Relaxed structures from a DFT study of W at the coincidence interface of Mo(110) with N-terminated WC-type TaN(0001)

They can include metastable forms and reference structures, such as a clean host or a free molecule. Learned potentials proposed many of the starting structures, and made any amorphous part.

A slab (Mo88N56Ta42W), relaxed in r2SCAN with the first 43 atoms held:
187
Lattice="0 7.7175 0 -13.6428 0 0 0 0 34.03" pbc="T T F"
Ta -7.311 0.34 13.397
Ta -13.247 1.516 13.412
Ta -2.503 2.002 13.376
Ta -5.38 2.527 13.371
Ta -8.296 3.112 13.43
Ta -0.578 4.255 13.393
Ta -3.467 4.739 13.373
Ta -6.343 5.292 13.394
Ta -12.262 6.477 13.447
Ta -1.54 6.986 13.381
Ta -4.421 7.488 13.366
Ta -10.272 0.92 13.471
Ta -11.268 3.704 13.487
Ta -9.288 5.874 13.455
N -6.949 1.996 14.668
N -7.91 4.771 14.691
N -5.987 6.945 14.685
N -8.869 7.511 14.684
N -12.034 0.483 14.808
N -1.248 0.929 14.797
N -4.09 1.382 14.767
N -9.873 2.564 14.752
N -13.005 3.226 14.801
N -2.207 3.646 14.785
N -5.044 4.138 14.751
N -0.305 5.943 14.792
N -3.147 6.373 14.777
N -10.993 5.407 14.867
Mo -2.553 1.939 16.229
Mo -5.4 2.187 16.242
Mo -0.736 4.326 16.245
Mo -3.5 4.634 16.224
Mo -1.613 6.983 16.233
Mo -4.436 7.294 16.222
Mo -13.432 1.659 16.27
Mo -9.119 4.539 16.331
Mo -6.352 4.677 16.347
Mo -12.505 6.724 16.314
Mo -10.798 1.793 16.408
Mo -8.129 2.03 16.39
Mo -9.86 7.12 16.394
Mo -7.203 7.239 16.376
Mo -11.783 4.179 16.456
N -1.133 0.949 6.517
N -4.057 1.506 6.498
N -6.985 2.056 6.526
N -12.828 3.148 6.547
N -2.107 3.709 6.507
N -5.033 4.263 6.503
N -7.959 4.809 6.543
N -0.159 5.908 6.531
N -3.082 6.466 6.5
N -6.01 7.018 6.512
N -11.855 0.388 6.557
N -9.907 2.595 6.564
N -10.881 5.349 6.565
N -8.934 7.56 6.554
Ta -2.458 2.037 7.53
Ta -5.388 2.59 7.528
Ta -3.434 4.795 7.524
Ta -6.366 5.344 7.542
Ta -1.483 6.996 7.541
Ta -4.411 7.551 7.522
Ta -7.344 0.38 7.556
Ta -10.271 0.921 7.597
Ta -13.181 1.476 7.572
Ta -8.322 3.133 7.576
Ta -11.242 3.676 7.599
Ta -0.51 4.236 7.557
Ta -9.297 5.885 7.591
Ta -12.212 6.433 7.587
N -1.173 0.915 9.124
N -4.109 1.458 9.104
N -7.05 2.01 9.132
N -2.151 3.668 9.113
N -5.091 4.213 9.109
N -8.025 4.768 9.15
N -0.197 5.879 9.139
N -3.129 6.421 9.106
N -6.071 6.968 9.118
N -11.9 0.367 9.166
N -9.968 2.568 9.173
N -12.867 3.125 9.156
N -10.934 5.325 9.175
N -8.999 7.526 9.162
Ta -7.361 0.352 10.521
Ta -13.203 1.473 10.536
Ta -2.483 2.011 10.494
Ta -5.409 2.554 10.494
Ta -8.336 3.112 10.542
Ta -0.534 4.226 10.519
Ta -3.458 4.762 10.489
Ta -6.385 5.311 10.509
Ta -1.508 6.977 10.504
Ta -4.433 7.515 10.487
Ta -10.284 0.916 10.566
Ta -11.256 3.676 10.572
Ta -9.31 5.872 10.558
Ta -12.229 6.434 10.555
N -4.101 1.441 11.929
N -2.164 3.663 11.944
N -5.073 4.197 11.937
N -3.132 6.407 11.933
N -6.044 6.954 11.939
N -11.914 0.385 12.007
N -1.191 0.92 11.956
N -7.023 2.002 11.95
N -9.959 2.572 12.016
N -12.886 3.145 11.994
N -8.001 4.765 11.974
N -10.94 5.336 12.027
N -0.218 5.893 11.973
N -8.982 7.523 11.99
Mo -0.844 0.588 18.5
Mo -6.303 0.714 18.494
Mo -3.573 0.689 18.474
Mo -1.764 3.2 18.496
Mo -7.237 3.285 18.494
Mo -4.481 3.282 18.48
Mo -13.587 5.706 18.544
Mo -8.163 5.83 18.525
Mo -2.662 5.807 18.478
Mo -5.398 5.857 18.477
Mo -11.8 0.554 18.596
Mo -9.059 0.664 18.605
Mo -12.704 3.116 18.62
Mo -9.971 3.198 18.625
Mo -10.875 5.731 18.611
Mo -5.411 1.986 20.74
Mo -2.683 1.959 20.735
Mo -3.595 4.546 20.727
Mo -4.495 7.126 20.733
Mo -1.782 7.092 20.746
Mo -13.612 1.929 20.777
Mo -10.864 1.923 20.818
Mo -8.123 1.945 20.787
Mo -11.792 4.492 20.811
Mo -9.03 4.504 20.797
Mo -0.876 4.515 20.762
Mo -6.312 4.551 20.76
Mo -12.696 7.068 20.788
Mo -9.949 7.067 20.801
Mo -7.212 7.104 20.767
Mo -11.786 0.651 23.009
Mo -9.039 0.664 23.001
Mo -6.314 0.661 22.98
Mo -3.599 0.654 22.959
Mo -0.874 0.654 22.987
Mo -12.693 3.224 23.009
Mo -9.958 3.232 23.01
Mo -7.21 3.248 23.012
Mo -4.5 3.226 22.975
Mo -1.79 3.23 22.983
Mo -13.612 5.8 23
Mo -10.861 5.8 23.018
Mo -8.131 5.814 23.013
Mo -5.418 5.793 22.979
Mo -2.686 5.801 22.965
Mo -13.601 1.949 25.246
Mo -8.143 1.931 25.18
W -5.43 1.954 25.227
Mo -2.681 1.965 25.201
Mo -3.615 4.544 25.223
Mo -0.867 4.525 25.235
Mo -9.957 7.073 25.229
Mo -7.196 7.073 25.223
Mo -4.486 7.095 25.155
Mo -1.787 7.114 25.243
Mo -10.857 1.922 25.264
Mo -11.779 4.515 25.25
Mo -9.019 4.489 25.253
Mo -6.308 4.516 25.267
Mo -12.692 7.088 25.251
Mo -3.668 0.734 27.348
Mo -9.948 3.171 27.33
Mo -1.795 3.249 27.345
Mo -4.395 3.304 27.325
Mo -8.226 5.729 27.327
Mo -2.707 5.871 27.311
Mo -11.774 0.631 27.367
Mo -8.964 0.589 27.356
Mo -0.876 0.694 27.358
Mo -12.66 3.25 27.364
Mo -13.634 5.794 27.358
Mo -10.848 5.79 27.353
Mo -6.754 1.828 27.537
Mo -5.87 7.227 27.517

A slab (Mo88N56Ta42W), relaxed in r2SCAN with the first 43 atoms held:
187
Lattice="0 7.7175 0 -13.6428 0 0 0 0 34.03" pbc="T T F"
Ta -7.311 0.34 13.397
Ta -13.247 1.516 13.412
Ta -2.503 2.002 13.376
Ta -5.38 2.527 13.371
Ta -8.296 3.112 13.43
Ta -0.578 4.255 13.393
Ta -3.467 4.739 13.373
Ta -6.343 5.292 13.394
Ta -12.262 6.477 13.447
Ta -1.54 6.986 13.381
Ta -4.421 7.488 13.366
Ta -10.272 0.92 13.471
Ta -11.268 3.704 13.487
Ta -9.288 5.874 13.455
N -6.949 1.996 14.668
N -7.91 4.771 14.691
N -5.987 6.945 14.685
N -8.869 7.511 14.684
N -12.034 0.483 14.808
N -1.248 0.929 14.797
N -4.09 1.382 14.767
N -9.873 2.564 14.752
N -13.005 3.226 14.801
N -2.207 3.646 14.785
N -5.044 4.138 14.751
N -0.305 5.943 14.792
N -3.147 6.373 14.777
N -10.993 5.407 14.867
Mo -2.553 1.939 16.229
Mo -5.4 2.187 16.242
Mo -0.736 4.326 16.245
Mo -3.5 4.634 16.224
Mo -1.613 6.983 16.233
Mo -4.436 7.294 16.222
Mo -13.432 1.659 16.27
Mo -9.119 4.539 16.331
Mo -6.352 4.677 16.347
Mo -12.505 6.724 16.314
Mo -10.798 1.793 16.408
Mo -8.129 2.03 16.39
Mo -9.86 7.12 16.394
Mo -7.203 7.239 16.376
Mo -11.783 4.179 16.456
N -1.13 0.949 6.517
N -4.054 1.506 6.498
N -6.982 2.056 6.526
N -12.825 3.147 6.547
N -2.104 3.708 6.507
N -5.03 4.263 6.503
N -7.956 4.809 6.543
N -0.156 5.907 6.531
N -3.079 6.466 6.5
N -6.006 7.019 6.512
N -11.852 0.388 6.557
N -9.904 2.595 6.564
N -10.878 5.349 6.565
N -8.931 7.561 6.554
Ta -2.457 2.037 7.53
Ta -5.387 2.59 7.528
Ta -3.432 4.795 7.524
Ta -6.365 5.344 7.542
Ta -1.482 6.996 7.541
Ta -4.41 7.551 7.521
Ta -7.343 0.38 7.557
Ta -10.27 0.921 7.597
Ta -13.18 1.476 7.572
Ta -8.321 3.133 7.576
Ta -11.241 3.676 7.6
Ta -0.509 4.236 7.557
Ta -9.296 5.885 7.591
Ta -12.211 6.433 7.588
N -1.174 0.915 9.124
N -4.11 1.458 9.104
N -7.05 2.009 9.132
N -2.151 3.668 9.113
N -5.091 4.213 9.109
N -8.026 4.768 9.15
N -0.197 5.879 9.139
N -3.129 6.421 9.106
N -6.071 6.968 9.118
N -11.9 0.367 9.166
N -9.968 2.568 9.173
N -12.867 3.125 9.156
N -10.934 5.325 9.175
N -8.999 7.526 9.162
Ta -7.361 0.352 10.521
Ta -13.203 1.473 10.536
Ta -2.483 2.011 10.494
Ta -5.409 2.554 10.493
Ta -8.336 3.112 10.542
Ta -0.534 4.226 10.519
Ta -3.458 4.762 10.489
Ta -6.385 5.311 10.509
Ta -1.508 6.977 10.504
Ta -4.433 7.515 10.487
Ta -10.284 0.916 10.566
Ta -11.256 3.676 10.572
Ta -9.31 5.872 10.559
Ta -12.229 6.434 10.555
N -4.101 1.441 11.929
N -2.164 3.663 11.944
N -5.073 4.197 11.937
N -3.132 6.407 11.933
N -6.044 6.954 11.939
N -11.914 0.385 12.007
N -1.191 0.92 11.956
N -7.023 2.002 11.95
N -9.959 2.572 12.016
N -12.886 3.145 11.994
N -8.001 4.765 11.974
N -10.94 5.336 12.027
N -0.218 5.893 11.973
N -8.982 7.523 11.99
Mo -0.846 0.586 18.5
Mo -6.305 0.712 18.494
Mo -3.575 0.688 18.474
Mo -1.766 3.199 18.496
Mo -7.239 3.283 18.494
Mo -4.483 3.28 18.481
Mo -13.589 5.704 18.544
Mo -8.165 5.828 18.525
Mo -2.664 5.805 18.478
Mo -5.4 5.855 18.477
Mo -11.802 0.551 18.596
Mo -9.061 0.661 18.605
Mo -12.706 3.113 18.619
Mo -9.973 3.195 18.625
Mo -10.878 5.729 18.611
Mo -5.415 1.982 20.741
Mo -2.687 1.954 20.735
Mo -3.601 4.541 20.729
Mo -4.5 7.121 20.733
Mo -1.786 7.087 20.745
Mo -13.616 1.924 20.778
Mo -10.868 1.919 20.818
Mo -8.127 1.942 20.787
Mo -11.797 4.487 20.809
Mo -9.035 4.501 20.796
Mo -6.317 4.547 20.761
Mo -0.881 4.511 20.762
Mo -12.701 7.064 20.787
Mo -9.953 7.063 20.8
Mo -7.215 7.101 20.769
Mo -11.791 0.643 23.01
Mo -3.604 0.648 22.957
Mo -0.88 0.648 22.986
Mo -9.044 0.658 23.003
Mo -6.319 0.656 22.98
Mo -12.701 3.218 23.009
Mo -9.964 3.224 23.009
Mo -7.219 3.243 23.01
Mo -4.507 3.219 22.974
Mo -1.798 3.222 22.984
Mo -13.619 5.792 22.999
Mo -10.868 5.793 23.017
Mo -8.138 5.808 23.015
Mo -5.425 5.786 22.981
Mo -2.694 5.795 22.965
Mo -13.61 1.942 25.247
Mo -8.147 1.924 25.181
Mo -5.438 1.952 25.218
Mo -2.691 1.956 25.202
Mo -3.623 4.54 25.224
Mo -0.876 4.517 25.236
W -9.961 7.064 25.228
Mo -7.197 7.067 25.228
Mo -4.495 7.093 25.157
Mo -1.795 7.108 25.243
Mo -10.865 1.916 25.263
Mo -11.786 4.508 25.251
Mo -9.026 4.48 25.253
Mo -6.315 4.507 25.268
Mo -12.701 7.079 25.25
Mo -3.68 0.718 27.345
Mo -9.955 3.161 27.331
Mo -1.808 3.239 27.343
Mo -4.407 3.299 27.319
Mo -8.244 5.715 27.333
Mo -2.717 5.863 27.313
Mo -11.778 0.618 27.362
Mo -8.972 0.575 27.363
Mo -0.888 0.684 27.359
Mo -12.671 3.24 27.365
Mo -10.86 5.777 27.362
Mo -0.002 5.784 27.359
Mo -6.744 1.793 27.525
Mo -5.877 7.187 27.527

A slab (Mo88N56Ta42W), relaxed in r2SCAN with the first 43 atoms held:
187
Lattice="0 7.7175 0 -13.6428 0 0 0 0 34.03" pbc="T T F"
Ta -7.311 0.34 13.397
Ta -13.247 1.516 13.412
Ta -2.503 2.002 13.376
Ta -5.38 2.527 13.371
Ta -8.296 3.112 13.43
Ta -0.578 4.255 13.393
Ta -3.467 4.739 13.373
Ta -6.343 5.292 13.394
Ta -12.262 6.477 13.447
Ta -1.54 6.986 13.381
Ta -4.421 7.488 13.366
Ta -10.272 0.92 13.471
Ta -11.268 3.704 13.487
Ta -9.288 5.874 13.455
N -6.949 1.996 14.668
N -7.91 4.771 14.691
N -5.987 6.945 14.685
N -8.869 7.511 14.684
N -12.034 0.483 14.808
N -1.248 0.929 14.797
N -4.09 1.382 14.767
N -9.873 2.564 14.752
N -13.005 3.226 14.801
N -2.207 3.646 14.785
N -5.044 4.138 14.751
N -0.305 5.943 14.792
N -3.147 6.373 14.777
N -10.993 5.407 14.867
Mo -2.553 1.939 16.229
Mo -5.4 2.187 16.242
Mo -0.736 4.326 16.245
Mo -3.5 4.634 16.224
Mo -1.613 6.983 16.233
Mo -4.436 7.294 16.222
Mo -13.432 1.659 16.27
Mo -9.119 4.539 16.331
Mo -6.352 4.677 16.347
Mo -12.505 6.724 16.314
Mo -10.798 1.793 16.408
Mo -8.129 2.03 16.39
Mo -9.86 7.12 16.394
Mo -7.203 7.239 16.376
Mo -11.783 4.179 16.456
N -1.131 0.949 6.517
N -4.055 1.506 6.498
N -6.982 2.056 6.526
N -12.826 3.148 6.547
N -2.105 3.708 6.507
N -5.031 4.263 6.503
N -7.956 4.809 6.543
N -0.157 5.907 6.531
N -3.08 6.466 6.499
N -6.007 7.019 6.512
N -11.853 0.388 6.557
N -9.905 2.596 6.564
N -10.879 5.349 6.565
N -8.931 7.561 6.554
Ta -2.457 2.037 7.529
Ta -5.387 2.59 7.528
Ta -3.432 4.795 7.524
Ta -6.365 5.345 7.542
Ta -1.482 6.996 7.541
Ta -4.41 7.552 7.521
Ta -7.344 0.38 7.557
Ta -10.271 0.921 7.597
Ta -13.181 1.476 7.572
Ta -8.321 3.133 7.576
Ta -11.241 3.676 7.6
Ta -0.509 4.236 7.557
Ta -9.297 5.885 7.591
Ta -12.211 6.433 7.588
N -1.173 0.915 9.124
N -4.11 1.458 9.104
N -7.05 2.01 9.132
N -2.151 3.668 9.113
N -5.091 4.213 9.109
N -8.026 4.768 9.15
N -0.197 5.879 9.139
N -3.129 6.421 9.106
N -6.071 6.968 9.118
N -11.9 0.367 9.166
N -9.968 2.568 9.173
N -12.867 3.125 9.156
N -10.934 5.325 9.175
N -8.999 7.526 9.162
Ta -7.361 0.352 10.521
Ta -13.203 1.473 10.536
Ta -2.483 2.011 10.493
Ta -5.409 2.554 10.493
Ta -8.336 3.112 10.542
Ta -0.533 4.226 10.519
Ta -3.458 4.762 10.489
Ta -6.385 5.311 10.509
Ta -1.508 6.977 10.504
Ta -4.433 7.515 10.487
Ta -10.284 0.916 10.566
Ta -11.256 3.676 10.572
Ta -9.31 5.872 10.559
Ta -12.229 6.434 10.555
N -4.101 1.441 11.929
N -2.164 3.663 11.943
N -5.073 4.197 11.937
N -3.132 6.407 11.933
N -6.044 6.954 11.939
N -11.914 0.385 12.007
N -1.191 0.92 11.956
N -7.022 2.002 11.95
N -9.959 2.572 12.016
N -12.886 3.145 11.994
N -8.001 4.765 11.974
N -10.94 5.336 12.027
N -0.217 5.893 11.973
N -8.981 7.523 11.99
Mo -0.847 0.584 18.5
Mo -6.305 0.711 18.494
Mo -3.575 0.686 18.474
Mo -1.767 3.198 18.495
Mo -7.24 3.282 18.494
Mo -4.484 3.278 18.48
Mo -13.59 5.702 18.544
Mo -8.165 5.826 18.525
Mo -2.665 5.803 18.478
Mo -5.4 5.853 18.477
Mo -11.803 0.55 18.596
Mo -9.061 0.66 18.605
Mo -12.707 3.112 18.619
Mo -9.973 3.194 18.625
Mo -10.878 5.727 18.611
Mo -5.416 1.979 20.741
Mo -2.689 1.951 20.735
Mo -3.602 4.538 20.729
Mo -4.501 7.118 20.733
Mo -1.787 7.083 20.746
Mo -13.618 1.92 20.776
Mo -10.869 1.916 20.818
Mo -8.129 1.939 20.788
Mo -11.797 4.484 20.809
Mo -9.036 4.498 20.796
Mo -6.318 4.544 20.76
Mo -0.882 4.507 20.761
Mo -12.702 7.061 20.787
Mo -9.953 7.061 20.8
Mo -7.217 7.098 20.768
Mo -11.793 0.639 23.008
Mo -3.606 0.643 22.956
Mo -0.882 0.643 22.986
Mo -9.046 0.653 23.004
Mo -6.322 0.652 22.981
Mo -12.702 3.212 23.008
Mo -9.966 3.22 23.009
Mo -7.221 3.238 23.009
Mo -4.509 3.215 22.974
Mo -1.801 3.217 22.983
Mo -13.62 5.788 23
Mo -10.868 5.79 23.017
Mo -8.138 5.805 23.013
Mo -5.426 5.783 22.982
Mo -2.695 5.791 22.965
Mo -13.612 1.936 25.248
Mo -8.149 1.917 25.18
Mo -5.439 1.948 25.217
Mo -2.693 1.95 25.201
W -11.787 4.499 25.245
Mo -3.625 4.535 25.224
Mo -0.88 4.51 25.234
Mo -12.702 7.075 25.25
Mo -9.966 7.056 25.231
Mo -7.202 7.063 25.231
Mo -4.497 7.087 25.156
Mo -1.798 7.102 25.242
Mo -10.867 1.905 25.263
Mo -9.029 4.476 25.251
Mo -6.317 4.504 25.267
Mo -3.685 0.708 27.343
Mo -9.959 3.155 27.325
Mo -1.815 3.231 27.342
Mo -4.41 3.291 27.318
Mo -8.242 5.702 27.331
Mo -2.721 5.856 27.314
Mo -11.786 0.613 27.365
Mo -8.976 0.565 27.359
Mo -0.893 0.674 27.358
Mo -12.675 3.23 27.372
Mo -10.862 5.774 27.362
Mo -0.001 5.774 27.354
Mo -6.752 1.779 27.521
Mo -5.88 7.173 27.525

A slab (Mo89N56Ta42W), relaxed in r2SCAN with the first 43 atoms held:
188
Lattice="0 7.7175 0 -13.6428 0 0 0 0 34.03" pbc="T T F"
Ta -7.311 0.34 13.397
Ta -13.247 1.516 13.412
Ta -2.503 2.002 13.376
Ta -5.38 2.527 13.371
Ta -8.296 3.112 13.43
Ta -0.578 4.255 13.393
Ta -3.467 4.739 13.373
Ta -6.343 5.292 13.394
Ta -12.262 6.477 13.447
Ta -1.54 6.986 13.381
Ta -4.421 7.488 13.366
Ta -10.272 0.92 13.471
Ta -11.268 3.704 13.487
Ta -9.288 5.874 13.455
N -6.949 1.996 14.668
N -7.91 4.771 14.691
N -5.987 6.945 14.685
N -8.869 7.511 14.684
N -12.034 0.483 14.808
N -1.248 0.929 14.797
N -4.09 1.382 14.767
N -9.873 2.564 14.752
N -13.005 3.226 14.801
N -2.207 3.646 14.785
N -5.044 4.138 14.751
N -0.305 5.943 14.792
N -3.147 6.373 14.777
N -10.993 5.407 14.867
Mo -2.553 1.939 16.229
Mo -5.4 2.187 16.242
Mo -0.736 4.326 16.245
Mo -3.5 4.634 16.224
Mo -1.613 6.983 16.233
Mo -4.436 7.294 16.222
Mo -13.432 1.659 16.27
Mo -9.119 4.539 16.331
Mo -6.352 4.677 16.347
Mo -12.505 6.724 16.314
Mo -10.798 1.793 16.408
Mo -8.129 2.03 16.39
Mo -9.86 7.12 16.394
Mo -7.203 7.239 16.376
Mo -11.783 4.179 16.456
W -11.538 2.043 5.577
N -11.874 0.374 6.333
N -9.929 2.592 6.343
N -12.848 3.141 6.339
N -1.138 0.955 6.49
N -4.084 1.516 6.51
N -7.021 2.026 6.513
N -2.114 3.729 6.492
N -5.041 4.267 6.514
N -7.997 4.784 6.518
N -10.908 5.34 6.513
N -0.193 5.892 6.489
N -3.11 6.466 6.487
N -6.016 7 6.518
N -8.987 7.575 6.531
Ta -7.375 0.375 7.53
Ta -2.421 2.05 7.509
Ta -5.43 2.595 7.531
Ta -3.422 4.787 7.489
Ta -9.326 5.871 7.515
Ta -1.441 6.992 7.479
Ta -4.409 7.555 7.507
Ta -8.344 3.12 7.611
Ta -0.457 4.216 7.61
Ta -6.409 5.317 7.55
Ta -12.217 6.418 7.599
Ta -10.243 0.896 7.707
Ta -13.215 1.457 7.681
Ta -11.248 3.734 7.707
N -11.894 0.377 9.142
N -1.169 0.92 9.13
N -4.11 1.449 9.098
N -7.047 2.021 9.126
N -12.858 3.123 9.148
N -2.133 3.669 9.104
N -5.097 4.204 9.114
N -8.013 4.756 9.144
N -0.185 5.866 9.129
N -3.136 6.416 9.097
N -6.08 6.965 9.11
N -9.965 2.575 9.154
N -10.939 5.337 9.184
N -8.991 7.535 9.171
Ta -7.356 0.353 10.518
Ta -13.205 1.472 10.546
Ta -2.487 2.01 10.49
Ta -5.407 2.552 10.493
Ta -8.331 3.114 10.541
Ta -0.535 4.226 10.521
Ta -3.461 4.761 10.48
Ta -6.384 5.31 10.509
Ta -9.304 5.874 10.549
Ta -1.513 6.974 10.491
Ta -4.435 7.512 10.481
Ta -10.28 0.917 10.575
Ta -11.254 3.681 10.582
Ta -12.231 6.438 10.551
N -4.101 1.439 11.928
N -7.022 2.002 11.949
N -2.166 3.662 11.941
N -5.072 4.196 11.936
N -3.132 6.406 11.928
N -6.043 6.954 11.938
N -11.914 0.386 12.009
N -1.196 0.917 11.952
N -9.958 2.573 12.018
N -12.886 3.146 11.996
N -8.002 4.766 11.971
N -10.939 5.34 12.024
N -0.219 5.895 11.969
N -8.979 7.521 11.988
Mo -0.846 0.586 18.5
Mo -6.305 0.712 18.495
Mo -3.575 0.688 18.474
Mo -1.766 3.199 18.495
Mo -7.24 3.283 18.494
Mo -4.483 3.28 18.48
Mo -13.589 5.703 18.544
Mo -8.165 5.828 18.525
Mo -2.665 5.805 18.477
Mo -5.4 5.855 18.477
Mo -11.803 0.551 18.596
Mo -9.061 0.661 18.605
Mo -12.706 3.113 18.619
Mo -9.973 3.195 18.625
Mo -10.877 5.729 18.611
Mo -5.415 1.982 20.74
Mo -2.687 1.954 20.735
Mo -3.601 4.541 20.729
Mo -4.5 7.121 20.733
Mo -1.786 7.086 20.745
Mo -13.616 1.924 20.777
Mo -10.867 1.919 20.818
Mo -8.127 1.942 20.788
Mo -11.796 4.487 20.81
Mo -9.034 4.501 20.796
Mo -6.317 4.548 20.76
Mo -0.881 4.511 20.762
Mo -12.7 7.064 20.787
Mo -9.953 7.063 20.801
Mo -7.216 7.101 20.768
Mo -11.791 0.643 23.009
Mo -3.603 0.648 22.954
Mo -0.88 0.647 22.985
Mo -9.043 0.657 23.005
Mo -6.32 0.656 22.98
Mo -12.7 3.217 23.009
Mo -9.964 3.224 23.009
Mo -7.22 3.243 23.009
Mo -4.507 3.22 22.973
Mo -1.798 3.223 22.983
Mo -13.618 5.792 22.999
Mo -10.867 5.793 23.018
Mo -8.137 5.808 23.014
Mo -5.426 5.788 22.981
Mo -2.693 5.795 22.965
Mo -13.61 1.939 25.246
Mo -8.146 1.925 25.179
Mo -5.434 1.954 25.213
Mo -2.691 1.955 25.199
Mo -11.787 4.504 25.249
Mo -3.623 4.541 25.223
Mo -0.877 4.515 25.234
Mo -9.963 7.062 25.229
Mo -7.197 7.07 25.234
Mo -4.494 7.093 25.156
Mo -1.795 7.106 25.241
Mo -10.863 1.91 25.264
Mo -9.026 4.481 25.252
Mo -6.316 4.511 25.267
Mo -12.7 7.078 25.251
Mo -3.685 0.711 27.341
Mo -9.954 3.154 27.327
Mo -1.812 3.236 27.341
Mo -4.41 3.29 27.315
Mo -8.248 5.704 27.335
Mo -2.716 5.859 27.312
Mo -11.784 0.617 27.365
Mo -8.977 0.565 27.359
Mo -0.889 0.681 27.356
Mo -12.672 3.237 27.362
Mo -10.862 5.776 27.354
Mo -0.002 5.781 27.357
Mo -6.752 1.775 27.519
Mo -5.88 7.172 27.527
